Relaxed surfaces of ZrCN6Y6CaO (P4/mmm)

Miller indices refer to the conventional cell with roughly a = 3.4 Å, c = 19.5 Å. A slab's termination, or an adsorbate's site, needn't be the most stable one. Unless it was free, the lattice is the bulk crystal's, which may come from another functional.

A (001) slab with CaO beyond the crystal's formula (CCa2N6O2Y6Zr), relaxed in r2SCAN+rVV10:
18
Lattice="3.4239 0 0 0 3.4239 0 0 0 34.7666" pbc="T T F"
Ca 0 0 7.677
O 1.712 1.712 7.727
N 0 0 10.091
Y 1.712 1.712 10.077
Y 0 0 12.525
N 1.712 1.712 12.514
N 0 0 15.028
Y 1.712 1.712 14.97
Zr 0 0 17.383
C 1.712 1.712 17.383
N 0 0 19.739
Y 1.712 1.712 19.796
Y 0 0 22.242
N 1.712 1.712 22.253
N 0 0 24.675
Y 1.712 1.712 24.689
O 1.712 1.712 27.039
Ca 0 0 27.09

A (001) slab with CCa3N4Y6ZrO3 beyond the crystal's formula (C4Ca6N22O6Y24Zr4), relaxed in r2SCAN+rVV10:
66
Lattice="3.4239 0 0 0 6.8478 0 0 0 54.2332" pbc="T T F"
Ca 0 0 7.472
Ca 0 3.424 7.565
O 1.712 1.695 7.736
O 1.712 5.153 7.736
N 0 3.424 10.019
Y 1.712 1.797 10.051
Y 1.712 5.05 10.051
N 1.712 1.705 12.419
N 1.712 5.143 12.419
Y 0 0 12.608
Y 0 3.424 12.557
N 0 0 14.938
Y 1.712 1.719 15
N 0 3.424 14.95
Y 1.712 5.129 15
Zr 0 0 17.433
C 1.712 1.711 17.387
Zr 0 3.424 17.428
C 1.712 5.137 17.387
N 0 0 19.72
N 0 3.424 19.723
Y 1.712 1.713 19.808
Y 1.712 5.135 19.808
Y 0 0 22.25
N 1.712 1.712 22.254
Y 0 3.424 22.25
N 1.712 5.136 22.254
N 0 0 24.659
Y 1.712 1.712 24.686
N 0 3.424 24.659
Y 1.712 5.136 24.686
Ca 0 0 27.117
O 1.712 1.712 27.117
Ca 0 3.424 27.117
O 1.712 5.136 27.117
Y 1.712 1.712 29.547
Y 1.712 5.136 29.547
N 0 0 29.575
N 0 3.424 29.574
Y 0 0 31.983
N 1.712 1.712 31.98
Y 0 3.424 31.983
N 1.712 5.136 31.98
Y 1.712 1.713 34.425
Y 1.712 5.135 34.425
N 0 0 34.513
N 0 3.424 34.51
Zr 0 0 36.8
C 1.712 1.711 36.846
Zr 0 3.424 36.805
C 1.712 5.137 36.846
Y 1.712 1.719 39.234
Y 1.712 5.129 39.234
N 0 0 39.295
N 0 3.424 39.283
Y 0 0 41.626
Y 0 3.424 41.676
N 1.712 1.705 41.814
N 1.712 5.143 41.814
Y 1.712 1.797 44.183
N 0 3.424 44.214
Y 1.712 5.05 44.183
O 1.712 1.695 46.497
O 1.712 5.153 46.497
Ca 0 3.424 46.668
Ca 0 0 46.761
